Relaxed structures from a DFT study of the reaction O-SiH2(NEt2)* + H2O + H2O → O-SiH2(OH)* + HNEt2 + H2O (co-reactant's ligand exchange; following O-H* + SiH2(NEt2)2 → O-SiH2(NEt2)* + HNEt2; the grafted Si is bonded to one O of the surface) on α-cristobalite SiO2(101) with 4.9 single silanols per nm²

They can include metastable forms and reference structures, such as a clean host or a free molecule. Learned potentials proposed many of the starting structures, and made any amorphous part.

A slab (H18O65Si33), relaxed in r2SCAN+rVV10 with the first 40 atoms held:
116
Lattice="12.8567 0 0 -2.0524 12.6918 0 0 0 27.5" pbc="T T F"
H 7.08 2.814 6
H 3.353 5.987 6
H -0.375 9.16 6
H 8.755 12.333 6
H 1.73 0.184 6.474
H 10.859 3.357 6.474
H 7.132 6.53 6.474
H 3.405 9.703 6.474
O 5.86 1.102 7.332
O 2.133 4.275 7.332
O 11.262 7.448 7.332
O 7.535 10.621 7.332
Si 6.589 2.542 7.355
Si 2.862 5.715 7.355
Si -0.866 8.888 7.355
Si 8.264 12.061 7.355
Si 2.254 0.294 7.843
O 9.266 0.518 7.774
Si 11.383 3.467 7.843
O 5.539 3.691 7.774
Si 7.656 6.64 7.843
O 1.812 6.864 7.774
Si 3.929 9.813 7.843
O 10.942 10.037 7.774
O 0 2.816 7.898
O 9.129 5.989 7.898
O 5.402 9.162 7.898
O 1.675 12.335 7.898
Si 5.232 0.017 8.345
O 2.383 1.84 8.29
Si 1.505 3.19 8.345
O 11.512 5.013 8.29
Si 10.634 6.363 8.345
O 7.785 8.186 8.29
Si 6.907 9.536 8.345
O 4.058 11.358 8.29
O 7.806 2.577 8.414
O 4.078 5.75 8.414
O 0.351 8.923 8.414
O 9.48 12.096 8.414
Si 9.109 1.722 8.849
Si 1.643 8.063 8.85
Si 10.779 11.239 8.846
O 10.409 2.678 8.862
Si 5.377 4.892 8.858
O 6.679 5.849 8.863
O 2.953 9.013 8.868
O -0.773 12.19 8.866
O 5.279 0.625 9.842
O 1.551 3.842 9.817
O 10.665 7.023 9.816
O 6.907 10.126 9.849
O 1.372 7.493 10.333
O 10.558 10.665 10.339
O 8.953 1.153 10.352
O 5.202 4.316 10.358
O 0.17 2.112 11.208
O 9.225 5.346 11.207
Si 4.661 0.367 11.308
Si 0.91 3.551 11.262
Si 10.024 6.75 11.263
Si 6.314 9.929 11.336
O 1.845 11.632 11.298
O 5.534 8.525 11.454
O 3.621 1.557 11.645
O -0.147 4.715 11.622
O 9.008 7.945 11.65
O 5.328 11.162 11.672
Si 1.942 7.616 11.841
Si -1.726 10.844 11.841
Si 9.474 1.388 11.868
Si 5.695 4.513 11.893
O 3.411 6.965 11.875
O -0.264 10.184 11.959
O 10.939 0.755 12.105
O 7.179 3.908 12.105
O 9.593 2.955 12.236
Si 8.718 4.307 12.35
O 5.788 6.067 12.305
O 2.079 9.163 12.301
Si 1.26 10.551 12.349
O -1.591 12.399 12.251
O 5.819 0.403 12.439
Si 12.494 1.092 12.355
O 2.078 3.576 12.379
O 11.197 6.744 12.375
Si 4.872 7.4 12.427
O 7.539 9.996 12.401
O 8.425 0.643 12.838
Si 3.39 2.71 12.759
O 4.671 3.688 12.84
Si -0.361 5.856 12.751
O 0.934 6.82 12.83
Si 8.838 9.105 12.76
O 10.126 10.069 12.843
Si 5.131 12.304 12.802
O -0.137 1.78 13.815
O 8.925 5.009 13.809
O 1.387 11.252 13.816
O 4.685 7.889 13.938
H 0.772 1.753 14.149
O 3.015 2.02 14.189
H 9.826 4.977 14.158
O -0.737 5.16 14.174
O 8.571 8.448 14.235
H -0.372 4.285 14.347
H 8.614 7.487 14.307
O 5.005 11.639 14.265
H 3.463 1.197 14.407
H 5.295 8.465 14.438
H 1.519 10.674 14.571
H 7.179 9.248 15.053
O 6.292 9.532 15.345
Si 5.918 11.119 15.518
H 7.161 11.919 15.603
H 5.07 11.234 16.718
